Relaxed structures from a DFT study of a free-standing (100) film of 12 cation layers cut from antipolar orthorhombic (Pbca) ZrO2; indexed on a 10.1 × 5.3 × 5.1 Å cell, bare

They can include metastable forms, forms that only their symmetry keeps from distorting, and reference structures, such as a clean host or a free molecule. Many lattices were held, and may come from another functional. Learned potentials proposed many of the starting structures, and made any amorphous part.

A film (48 O and 24 Zr atoms), relaxed in r2SCAN+rVV10:
72
Lattice="5.0853 0 0 0 5.2627 0 0 0 43.4" pbc="T T F"
O 2.067 3.459 7.014
O 4.609 4.452 7.015
Zr 3.728 2.981 8.006
Zr 1.185 4.929 8.006
O 2.494 1.218 8.834
O 5.037 1.43 8.834
O 0.011 3.941 9.44
O 2.554 3.969 9.44
Zr 3.797 0.237 10.279
Zr 1.254 2.41 10.279
O 0.626 0.669 11.229
O 3.168 1.978 11.229
O 0.65 3.286 12.052
O 3.193 4.624 12.052
Zr 3.816 2.829 12.993
Zr 1.273 5.081 12.993
O 5.058 1.259 13.924
O 2.516 1.387 13.924
O 2.536 3.898 14.385
O 5.079 4.011 14.385
Zr 3.78 0.188 15.315
Zr 1.237 2.457 15.314
O 1.864 0.661 16.262
O 4.406 1.984 16.261
O 1.864 3.292 17.076
O 4.406 4.615 17.076
Zr 3.781 2.816 18.023
Zr 1.238 5.09 18.023
O 2.539 1.262 18.956
O 5.082 1.382 18.956
O 5.059 3.894 19.413
O 2.516 4.013 19.412
Zr 3.818 0.185 20.346
Zr 1.275 2.459 20.346
O 0.649 0.66 21.292
O 3.192 1.983 21.293
O 0.649 3.292 22.107
O 3.192 4.615 22.107
Zr 3.818 2.816 23.054
Zr 1.275 5.09 23.054
O 5.06 1.262 23.987
O 2.517 1.382 23.987
O 2.54 3.894 24.444
O 5.083 4.013 24.444
Zr 3.781 0.185 25.377
Zr 1.239 2.459 25.377
O 1.864 0.661 26.324
O 4.407 1.984 26.324
O 1.864 3.293 27.138
O 4.407 4.616 27.139
Zr 3.781 2.82 28.085
Zr 1.238 5.088 28.086
O 2.537 1.267 29.015
O 5.08 1.38 29.015
O 5.059 3.891 29.476
O 2.517 4.019 29.476
Zr 3.817 0.199 30.406
Zr 1.274 2.45 30.407
O 0.651 0.655 31.347
O 3.194 1.994 31.347
O 0.628 3.301 32.171
O 3.17 4.611 32.171
Zr 3.799 2.87 33.12
Zr 1.256 5.043 33.12
O 0.013 1.31 33.96
O 2.555 1.339 33.96
O 2.497 3.851 34.566
O 5.039 4.062 34.565
Zr 3.73 0.35 35.394
Zr 1.187 2.299 35.393
O 2.07 0.83 36.386
O 4.612 1.821 36.385

A film (48 O and 24 Zr atoms), relaxed in r2SCAN+rVV10:
72
Lattice="5.0853 0 0 0 5.2627 0 0 0 43.4" pbc="T T F"
O 2.102 3.441 6.993
O 4.645 4.434 6.993
Zr 3.763 2.963 7.984
Zr 1.22 4.912 7.986
O 2.53 1.199 8.813
O 5.072 1.411 8.814
O 0.046 3.922 9.419
O 2.588 3.95 9.419
Zr 3.831 0.218 10.259
Zr 1.288 2.391 10.259
O 0.659 0.649 11.208
O 3.201 1.959 11.208
O 0.681 3.265 12.032
O 3.224 4.604 12.032
Zr 3.845 2.809 12.973
Zr 1.302 5.06 12.973
O 0.002 1.24 13.903
O 2.544 1.367 13.903
O 2.564 3.878 14.364
O 0.021 3.991 14.364
Zr 3.808 0.17 15.294
Zr 1.265 2.437 15.294
O 1.892 0.643 16.241
O 4.434 1.965 16.241
O 1.891 3.274 17.055
O 4.433 4.597 17.056
Zr 3.807 2.799 18.003
Zr 1.264 5.072 18.003
O 2.564 1.245 18.937
O 0.022 1.364 18.937
O 5.084 3.876 19.393
O 2.542 3.995 19.393
Zr 3.842 0.168 20.327
Zr 1.3 2.442 20.328
O 0.674 0.643 21.275
O 3.216 1.966 21.275
O 0.674 3.275 22.09
O 3.216 4.597 22.089
Zr 3.843 2.8 23.037
Zr 1.3 5.074 23.037
O 5.084 1.246 23.971
O 2.542 1.364 23.971
O 2.565 3.877 24.427
O 0.022 3.996 24.427
Zr 3.807 0.168 25.361
Zr 1.264 2.441 25.361
O 1.892 0.643 26.309
O 4.435 1.966 26.309
O 1.893 3.275 27.122
O 4.435 4.597 27.123
Zr 3.808 2.802 28.071
Zr 1.266 5.069 28.071
O 2.565 1.247 29.002
O 0.022 1.361 29.002
O 0.002 3.873 29.462
O 2.544 3.998 29.462
Zr 3.844 0.179 30.394
Zr 1.301 2.429 30.395
O 0.678 0.636 31.34
O 3.221 1.973 31.34
O 0.647 3.277 32.155
O 3.189 4.595 32.154
Zr 3.82 2.853 33.113
Zr 1.277 5.02 33.114
O 2.495 1.321 33.951
O 5.037 1.289 33.951
O 0.044 3.931 34.566
O 2.587 3.942 34.567
Zr 3.865 0.324 35.392
Zr 1.323 2.287 35.393
O 0.391 0.853 36.407
O 2.932 1.756 36.407
